Relaxed structures from a DFT study of GaMe3 adsorbed on dried amorphous SiO2, with strained, exposed Si and 1.4 free OH per nm²

They can include metastable forms and reference structures, such as a clean host or a free molecule. Learned potentials proposed many of the starting structures, and made any amorphous part.

A slab (C3GaH17O58Si29), relaxed in r2SCAN+rVV10 with the first 34 atoms held:
108
Lattice="12.0481 0 0 -0.1842 12.0409 0 0 0 31" pbc="T T F"
H 6.495 8.504 5
H 1.397 2.37 5.221
H 5.891 4.253 5.189
H 11.44 11.547 5.236
O 0.269 11.591 5.618
O 0.771 2.226 5.933
O 8.161 3.645 6.092
H 10.633 4.226 6.212
Si 6.606 3.958 6.436
Si 6.571 8.685 6.449
Si 0.771 0.764 6.654
O 7.192 10.182 6.744
H 2.94 4.14 6.884
Si 9.444 3.98 7.027
O 5.941 2.668 7.147
O 7.549 7.546 7.092
O 5.076 8.57 7.086
O 2.237 0.405 7.21
O 6.488 5.182 7.481
O 9.145 0.083 7.704
O 11.695 0.874 7.784
O 9.067 5.368 7.81
O 3.884 10.753 7.875
O 9.703 2.679 7.951
Si 7.654 6.183 7.968
Si 7.948 10.878 8
Si 3.326 0.06 8.346
Si 10.2 1.178 8.301
Si 4.285 9.267 8.312
O 8.806 9.659 8.647
O 2.967 8.441 8.835
O 6.863 11.426 9.101
O 5.329 9.28 9.562
O 2.308 11.819 9.685
Si 2.978 4.293 8.355
O 3.065 5.886 8.525
Si 5.341 2.506 8.635
O 4.485 1.142 8.651
O 4.335 3.699 9.004
O 1.744 3.636 9.202
O 6.593 2.645 9.649
O 7.391 6.405 9.553
Si 2.862 7.042 9.606
O 10.463 1.073 9.869
O 1.409 6.803 10.284
Si 9.112 9.53 10.275
O 9.171 3.243 10.544
O 4.101 7.125 10.663
O 10.527 10.17 10.72
Si 7.069 11.623 10.682
Si 7.735 2.516 10.76
Si 1.371 3.321 10.763
O 9.015 7.999 10.784
O 8.116 0.937 10.859
Si 10.458 2.293 10.922
O 11.811 3.154 10.879
Si 7.739 7.014 11.008
Si 5.049 8.423 10.958
O 7.955 10.337 11.084
Si 2.034 0.294 11.163
O 2.093 1.933 11.227
O 6.455 7.87 11.531
O 0.319 11.908 11.5
O 5.794 11.924 11.645
O 1.779 4.627 11.671
Si 1.217 6.167 11.77
O 4.316 9.389 12.016
Si 11.341 10.755 12.006
O 8.077 5.903 12.143
O 7.227 2.97 12.199
O 10.214 1.588 12.336
O 2.835 11.643 12.251
O 11.752 6.113 12.363
O 0.215 9.542 12.552
O 1.949 7.311 12.692
H 4.649 5.655 12.871
Si 3.61 10.44 13.028
O 10.258 11.32 13.139
Si 9.334 0.511 13.226
Si 6.262 0.075 13.28
O 7.696 11.705 13.315
Si 1.204 8.583 13.418
H 4.903 4.056 13.594
Si 8.296 5.66 13.743
Si 7.542 2.634 13.758
C 4.5 5.056 13.773
H 3.419 4.934 13.897
O 2.458 9.577 13.861
O 4.857 11.172 13.866
O 6.263 1.57 13.991
Si 11.425 6.357 13.96
O 9.807 6.162 14.108
O 8.826 1.73 14.249
O 7.896 4.156 14.273
O 0.099 7.789 14.375
H 7.227 7.531 14.479
O 7.247 6.578 14.605
H 4.932 8.412 14.801
O 0.113 5.263 14.9
H 11.743 4.408 15.017
Ga 5.205 5.922 15.398
C 4.767 7.822 15.708
H 3.718 7.957 15.98
H 5.368 8.256 16.511
H 5.919 3.757 16.63
C 5.815 4.81 16.902
H 6.778 5.162 17.28
H 5.105 4.866 17.731

A slab (C3GaH17O58Si29), relaxed in r2SCAN+rVV10 with the first 34 atoms held:
108
Lattice="12.0481 0 0 -0.1842 12.0409 0 0 0 31" pbc="T T F"
H 6.495 8.504 5
H 1.397 2.37 5.221
H 5.891 4.253 5.189
H 11.44 11.547 5.236
O 0.269 11.591 5.618
O 0.771 2.226 5.933
O 8.161 3.645 6.092
H 10.633 4.226 6.212
Si 6.606 3.958 6.436
Si 6.571 8.685 6.449
Si 0.771 0.764 6.654
O 7.192 10.182 6.744
H 2.94 4.14 6.884
Si 9.444 3.98 7.027
O 5.941 2.668 7.147
O 7.549 7.546 7.092
O 5.076 8.57 7.086
O 2.237 0.405 7.21
O 6.488 5.182 7.481
O 9.145 0.083 7.704
O 11.695 0.874 7.784
O 9.067 5.368 7.81
O 3.884 10.753 7.875
O 9.703 2.679 7.951
Si 7.654 6.183 7.968
Si 7.948 10.878 8
Si 3.326 0.06 8.346
Si 10.2 1.178 8.301
Si 4.285 9.267 8.312
O 8.806 9.659 8.647
O 2.967 8.441 8.835
O 6.863 11.426 9.101
O 5.329 9.28 9.562
O 2.308 11.819 9.685
Si 2.975 4.295 8.357
O 3.065 5.887 8.527
Si 5.339 2.507 8.632
O 4.485 1.141 8.652
O 4.333 3.698 9.005
O 1.742 3.641 9.207
O 6.597 2.644 9.639
O 7.399 6.403 9.555
Si 2.861 7.043 9.61
O 10.458 1.076 9.873
O 1.409 6.8 10.289
Si 9.121 9.527 10.271
O 9.175 3.245 10.544
O 4.101 7.123 10.667
O 10.547 10.16 10.691
Si 7.074 11.622 10.68
Si 7.737 2.522 10.751
Si 1.377 3.325 10.77
O 9.02 8 10.785
O 8.11 0.943 10.869
Si 10.46 2.294 10.929
O 11.818 3.147 10.892
Si 7.744 7.011 11.014
Si 5.052 8.421 10.957
O 7.976 10.35 11.085
Si 2.035 0.3 11.16
O 2.108 1.938 11.228
O 6.461 7.877 11.522
O 0.312 11.932 11.484
O 5.794 11.913 11.64
O 1.793 4.629 11.678
Si 1.214 6.167 11.778
O 4.316 9.391 12.012
Si 11.352 10.756 11.975
O 7.213 2.991 12.179
O 8.081 5.907 12.152
O 10.197 1.599 12.349
O 2.827 11.641 12.253
O 11.753 6.11 12.369
O 0.253 9.566 12.518
O 1.951 7.31 12.697
Si 3.607 10.436 13.023
O 10.248 11.308 13.091
Si 9.331 0.496 13.216
Si 6.252 0.077 13.272
O 7.688 11.714 13.326
Si 1.202 8.588 13.41
Si 7.497 2.669 13.74
Si 8.27 5.7 13.772
O 2.47 9.568 13.869
O 4.854 11.171 13.865
O 6.24 1.582 13.962
Si 11.424 6.359 13.969
O 9.812 6.135 14.127
O 8.796 1.749 14.239
O 7.836 4.176 14.274
O 0.069 7.825 14.345
O 7.252 6.633 14.61
H 7.37 7.583 14.58
O 0.163 5.306 14.898
H 11.747 4.561 15.302
H 11.333 2.737 15.549
H 10.654 11.603 15.802
H 8.966 11.061 15.859
H 10.137 3.936 16.154
C 9.699 11.731 16.316
Ga 9.274 1.565 16.437
C 10.64 2.987 16.358
H 7.118 2.951 16.797
H 6.743 1.218 16.859
C 7.481 1.975 17.13
H 11.214 3.09 17.28
H 9.846 11.37 17.339
H 7.52 2.017 18.222

A slab (C3GaH17O58Si29), relaxed in r2SCAN+rVV10 with the first 34 atoms held:
108
Lattice="12.0481 0 0 -0.1842 12.0409 0 0 0 31" pbc="T T F"
H 6.495 8.504 5
H 1.397 2.37 5.221
H 5.891 4.253 5.189
H 11.44 11.547 5.236
O 0.269 11.591 5.618
O 0.771 2.226 5.933
O 8.161 3.645 6.092
H 10.633 4.226 6.212
Si 6.606 3.958 6.436
Si 6.571 8.685 6.449
Si 0.771 0.764 6.654
O 7.192 10.182 6.744
H 2.94 4.14 6.884
Si 9.444 3.98 7.027
O 5.941 2.668 7.147
O 7.549 7.546 7.092
O 5.076 8.57 7.086
O 2.237 0.405 7.21
O 6.488 5.182 7.481
O 9.145 0.083 7.704
O 11.695 0.874 7.784
O 9.067 5.368 7.81
O 3.884 10.753 7.875
O 9.703 2.679 7.951
Si 7.654 6.183 7.968
Si 7.948 10.878 8
Si 3.326 0.06 8.346
Si 10.2 1.178 8.301
Si 4.285 9.267 8.312
O 8.806 9.659 8.647
O 2.967 8.441 8.835
O 6.863 11.426 9.101
O 5.329 9.28 9.562
O 2.308 11.819 9.685
Si 2.981 4.294 8.352
O 3.082 5.886 8.514
Si 5.341 2.504 8.633
O 4.486 1.14 8.65
O 4.332 3.693 9.007
O 1.742 3.648 9.2
O 6.594 2.643 9.643
O 7.398 6.4 9.554
Si 2.865 7.038 9.596
O 10.465 1.077 9.87
O 1.401 6.791 10.25
Si 9.108 9.526 10.279
O 9.168 3.247 10.54
O 4.09 7.121 10.667
O 10.523 10.165 10.733
Si 7.069 11.623 10.682
Si 7.734 2.517 10.755
Si 1.368 3.323 10.757
O 9.014 7.995 10.786
O 8.116 0.938 10.858
Si 10.455 2.3 10.921
O 11.809 3.163 10.878
Si 7.739 7.006 11.017
Si 5.048 8.417 10.954
O 7.951 10.337 11.085
Si 2.028 0.293 11.162
O 2.092 1.934 11.216
O 6.448 7.857 11.52
O 0.313 11.908 11.498
O 5.789 11.925 11.642
O 1.776 4.633 11.67
Si 1.201 6.173 11.737
O 4.313 9.386 12.011
Si 11.329 10.764 12.017
O 8.074 5.887 12.145
O 7.211 2.974 12.187
O 10.213 1.605 12.339
O 11.732 6.124 12.322
O 2.823 11.634 12.253
O 0.202 9.556 12.587
O 1.93 7.319 12.655
Si 3.61 10.435 13.022
O 10.25 11.34 13.143
Si 9.326 0.531 13.228
Si 6.255 0.079 13.277
O 7.691 11.725 13.314
Si 1.2 8.58 13.414
H 3.752 5.122 13.555
Si 7.519 2.649 13.75
H 1.366 2.651 13.808
Si 8.262 5.694 13.765
Si 11.408 6.348 13.918
O 2.471 9.552 13.866
O 4.85 11.172 13.863
O 6.243 1.578 13.985
O 9.817 6.096 14.118
O 8.811 1.758 14.242
O 7.814 4.175 14.276
O 0.11 7.75 14.371
C 3.693 5.32 14.626
H 6.421 6.597 14.644
O 7.368 6.755 14.588
O 0.133 5.194 14.804
H 3.646 6.399 14.79
H 2.515 1.885 14.89
C 1.676 2.586 14.854
H 11.723 4.348 14.865
H 4.617 4.95 15.091
H 0.861 2.144 15.434
Ga 2.238 4.348 15.555
C 1.872 4.837 17.42
H 1.777 5.919 17.53
H 0.958 4.373 17.793
H 2.693 4.514 18.066

A slab (C3GaH17O58Si29), relaxed in r2SCAN+rVV10 with the first 34 atoms held:
108
Lattice="12.0481 0 0 -0.1842 12.0409 0 0 0 31" pbc="T T F"
H 6.495 8.504 5
H 1.397 2.37 5.221
H 5.891 4.253 5.189
H 11.44 11.547 5.236
O 0.269 11.591 5.618
O 0.771 2.226 5.933
O 8.161 3.645 6.092
H 10.633 4.226 6.212
Si 6.606 3.958 6.436
Si 6.571 8.685 6.449
Si 0.771 0.764 6.654
O 7.192 10.182 6.744
H 2.94 4.14 6.884
Si 9.444 3.98 7.027
O 5.941 2.668 7.147
O 7.549 7.546 7.092
O 5.076 8.57 7.086
O 2.237 0.405 7.21
O 6.488 5.182 7.481
O 9.145 0.083 7.704
O 11.695 0.874 7.784
O 9.067 5.368 7.81
O 3.884 10.753 7.875
O 9.703 2.679 7.951
Si 7.654 6.183 7.968
Si 7.948 10.878 8
Si 3.326 0.06 8.346
Si 10.2 1.178 8.301
Si 4.285 9.267 8.312
O 8.806 9.659 8.647
O 2.967 8.441 8.835
O 6.863 11.426 9.101
O 5.329 9.28 9.562
O 2.308 11.819 9.685
Si 2.974 4.296 8.355
O 3.061 5.888 8.528
Si 5.338 2.509 8.634
O 4.484 1.144 8.652
O 4.33 3.7 9.003
O 1.742 3.643 9.207
O 6.587 2.662 9.649
O 7.39 6.407 9.55
Si 2.856 7.044 9.61
O 10.473 1.085 9.87
O 1.402 6.803 10.289
Si 9.11 9.531 10.279
O 9.173 3.256 10.531
Si 7.74 2.522 10.748
O 4.091 7.127 10.672
O 10.526 10.166 10.73
Si 7.073 11.63 10.68
O 8.121 0.945 10.827
Si 1.373 3.327 10.768
O 9.011 7.998 10.787
Si 10.458 2.308 10.919
O 11.813 3.168 10.887
Si 7.737 7.012 11.008
Si 5.048 8.424 10.956
O 7.951 10.34 11.084
Si 2.032 0.296 11.162
O 2.095 1.936 11.228
O 6.445 7.855 11.53
O 0.317 11.914 11.492
O 5.795 11.94 11.639
O 1.793 4.631 11.68
Si 1.213 6.169 11.776
O 4.322 9.393 12.017
Si 11.342 10.763 12.011
O 8.063 5.878 12.127
O 7.236 2.965 12.193
O 10.199 1.619 12.337
O 2.829 11.641 12.253
O 11.753 6.107 12.377
O 0.228 9.558 12.562
O 1.95 7.312 12.696
Si 3.615 10.444 13.027
O 10.27 11.351 13.134
Si 9.342 0.533 13.239
Si 6.264 0.09 13.275
O 7.701 11.743 13.292
Si 1.207 8.587 13.425
Si 8.292 5.678 13.733
Si 7.541 2.642 13.756
O 2.477 9.567 13.87
O 4.859 11.184 13.86
O 6.257 1.585 13.992
Si 11.42 6.359 13.974
O 9.804 6.137 14.115
O 8.828 1.754 14.264
O 7.833 4.181 14.269
H 6.402 6.74 14.406
O 0.101 7.791 14.376
O 7.356 6.76 14.533
H 8.68 9.473 14.471
O 0.104 5.27 14.922
H 11.702 4.441 15.093
H 5.456 8.951 15.491
C 8.918 9.369 15.532
H 9.973 9.103 15.621
H 8.782 10.356 15.987
Ga 7.714 8.051 16.364
C 5.785 8.479 16.422
H 5.166 7.596 16.603
H 9.407 6.268 17.14
H 5.562 9.189 17.223
C 8.441 6.623 17.507
H 7.761 5.771 17.574
H 8.601 6.991 18.524

A slab (C3GaH17O58Si29), relaxed in r2SCAN+rVV10 with the first 34 atoms held:
108
Lattice="12.0481 0 0 -0.1842 12.0409 0 0 0 31" pbc="T T F"
H 6.495 8.504 5
H 1.397 2.37 5.221
H 5.891 4.253 5.189
H 11.44 11.547 5.236
O 0.269 11.591 5.618
O 0.771 2.226 5.933
O 8.161 3.645 6.092
H 10.633 4.226 6.212
Si 6.606 3.958 6.436
Si 6.571 8.685 6.449
Si 0.771 0.764 6.654
O 7.192 10.182 6.744
H 2.94 4.14 6.884
Si 9.444 3.98 7.027
O 5.941 2.668 7.147
O 7.549 7.546 7.092
O 5.076 8.57 7.086
O 2.237 0.405 7.21
O 6.488 5.182 7.481
O 9.145 0.083 7.704
O 11.695 0.874 7.784
O 9.067 5.368 7.81
O 3.884 10.753 7.875
O 9.703 2.679 7.951
Si 7.654 6.183 7.968
Si 7.948 10.878 8
Si 3.326 0.06 8.346
Si 10.2 1.178 8.301
Si 4.285 9.267 8.312
O 8.806 9.659 8.647
O 2.967 8.441 8.835
O 6.863 11.426 9.101
O 5.329 9.28 9.562
O 2.308 11.819 9.685
Si 3.096 4.312 8.328
O 3.154 5.903 8.501
Si 5.375 2.484 8.631
O 4.468 1.155 8.66
O 4.441 3.731 9.014
O 1.881 3.613 9.127
O 7.332 6.402 9.541
O 6.684 2.543 9.557
Si 2.864 7.034 9.585
O 10.437 1.148 9.892
O 1.38 6.761 10.189
Si 9.069 9.459 10.262
O 11.785 3.392 10.424
Si 1.343 3.353 10.628
O 10.516 10.05 10.615
O 9.12 3.243 10.685
O 4.055 7.133 10.689
Si 7.086 11.573 10.725
Si 7.715 2.427 10.765
Si 10.545 2.459 10.838
O 8.954 7.935 10.793
O 8.141 0.876 10.916
Si 7.66 6.969 11.017
Si 4.998 8.442 10.971
Si 1.929 0.297 11.099
O 7.967 10.287 11.116
O 1.918 1.933 11.19
O 0.234 11.84 11.27
O 1.747 4.605 11.614
O 6.393 7.857 11.553
Si 1.13 6.124 11.661
O 5.868 11.76 11.793
Si 11.303 10.713 11.853
O 4.199 9.399 12.005
O 6.963 2.854 12.106
O 7.961 5.808 12.109
O 11.655 6.046 12.225
O 2.605 11.594 12.239
O 10.866 2.025 12.352
O 0.109 9.495 12.499
O 1.835 7.244 12.627
O 10.308 11.477 12.905
Si 3.376 10.391 13.005
Si 1.051 8.493 13.351
Si 10.331 0.982 13.464
Si 5.879 11.837 13.466
Si 7.482 2.398 13.574
O 8.778 1.419 13.719
Si 8.209 5.452 13.694
Si 11.324 6.207 13.832
O 2.286 9.469 13.847
O 4.436 11.203 13.931
O 6.276 1.358 14.023
O 9.74 5.944 14.022
O 7.025 10.878 14.009
O 7.931 3.883 14.149
H 9.315 8.956 14.194
H 6.925 7.173 14.273
O -0.039 7.661 14.286
O 7.17 6.305 14.602
O -0.015 5.039 14.714
H 0.304 0.939 14.825
C 11.297 1.151 15.016
H 0.888 5.186 15
C 9.274 9.229 15.249
H 11.221 2.171 15.399
Ga 8.117 10.765 15.445
H 10.288 9.422 15.599
H 10.959 0.465 15.796
H 8.886 8.377 15.814
H 8.488 0.989 16.559
C 7.981 0.059 16.822
H 6.913 0.272 16.887
H 8.16 11.775 17.796

A slab (C3GaH17O58Si29), relaxed in r2SCAN+rVV10 with the first 34 atoms held:
108
Lattice="12.0481 0 0 -0.1842 12.0409 0 0 0 31" pbc="T T F"
H 6.495 8.504 5
H 1.397 2.37 5.221
H 5.891 4.253 5.189
H 11.44 11.547 5.236
O 0.269 11.591 5.618
O 0.771 2.226 5.933
O 8.161 3.645 6.092
H 10.633 4.226 6.212
Si 6.606 3.958 6.436
Si 6.571 8.685 6.449
Si 0.771 0.764 6.654
O 7.192 10.182 6.744
H 2.94 4.14 6.884
Si 9.444 3.98 7.027
O 5.941 2.668 7.147
O 7.549 7.546 7.092
O 5.076 8.57 7.086
O 2.237 0.405 7.21
O 6.488 5.182 7.481
O 9.145 0.083 7.704
O 11.695 0.874 7.784
O 9.067 5.368 7.81
O 3.884 10.753 7.875
O 9.703 2.679 7.951
Si 7.654 6.183 7.968
Si 7.948 10.878 8
Si 3.326 0.06 8.346
Si 10.2 1.178 8.301
Si 4.285 9.267 8.312
O 8.806 9.659 8.647
O 2.967 8.441 8.835
O 6.863 11.426 9.101
O 5.329 9.28 9.562
O 2.308 11.819 9.685
Si 3.101 4.314 8.326
O 3.173 5.905 8.491
Si 5.375 2.482 8.63
O 4.47 1.153 8.66
O 4.442 3.727 9.016
O 1.881 3.621 9.125
O 7.332 6.404 9.54
O 6.688 2.542 9.552
Si 2.87 7.03 9.579
O 10.435 1.149 9.895
O 1.387 6.742 10.172
Si 9.07 9.459 10.261
O 11.786 3.388 10.425
Si 1.346 3.356 10.625
O 10.52 10.05 10.609
O 9.12 3.243 10.691
O 4.058 7.131 10.685
Si 7.085 11.573 10.725
Si 7.713 2.428 10.765
Si 10.545 2.46 10.839
O 8.954 7.936 10.793
O 8.139 0.878 10.919
Si 7.659 6.972 11.016
Si 4.996 8.442 10.971
Si 1.93 0.298 11.098
O 7.97 10.29 11.116
O 1.92 1.934 11.188
O 0.231 11.85 11.268
O 1.74 4.602 11.617
O 6.393 7.86 11.554
Si 1.13 6.125 11.653
Si 11.305 10.715 11.847
O 5.865 11.759 11.79
O 4.195 9.398 12.004
O 6.954 2.857 12.101
O 7.959 5.809 12.107
O 11.643 6.054 12.189
O 2.601 11.592 12.239
O 10.864 2.04 12.364
O 0.107 9.509 12.505
O 1.825 7.261 12.601
O 10.3 11.481 12.89
Si 3.37 10.387 13.007
Si 1.045 8.492 13.351
Si 10.312 0.976 13.455
Si 5.873 11.836 13.464
Si 7.468 2.401 13.569
O 8.765 1.42 13.709
Si 8.211 5.451 13.689
Si 11.335 6.207 13.804
O 2.281 9.467 13.849
O 4.432 11.2 13.93
O 6.266 1.359 14.019
O 9.752 5.917 14.015
O 7.022 10.882 14.007
O 7.932 3.88 14.144
H 6.888 7.151 14.249
H 9.297 8.94 14.173
O -0.059 7.66 14.268
H -0.065 4.191 14.509
O 7.185 6.309 14.604
O 0.143 5.117 14.652
H 0.289 1.038 14.825
C 11.266 1.125 15.023
C 9.25 9.194 15.233
Ga 8.105 10.737 15.446
H 11.08 2.081 15.517
H 10.263 9.369 15.595
H 11.005 0.337 15.733
H 8.848 8.337 15.778
H 8.497 0.96 16.555
C 7.989 0.032 16.825
H 6.924 0.249 16.903
H 8.179 11.749 17.796
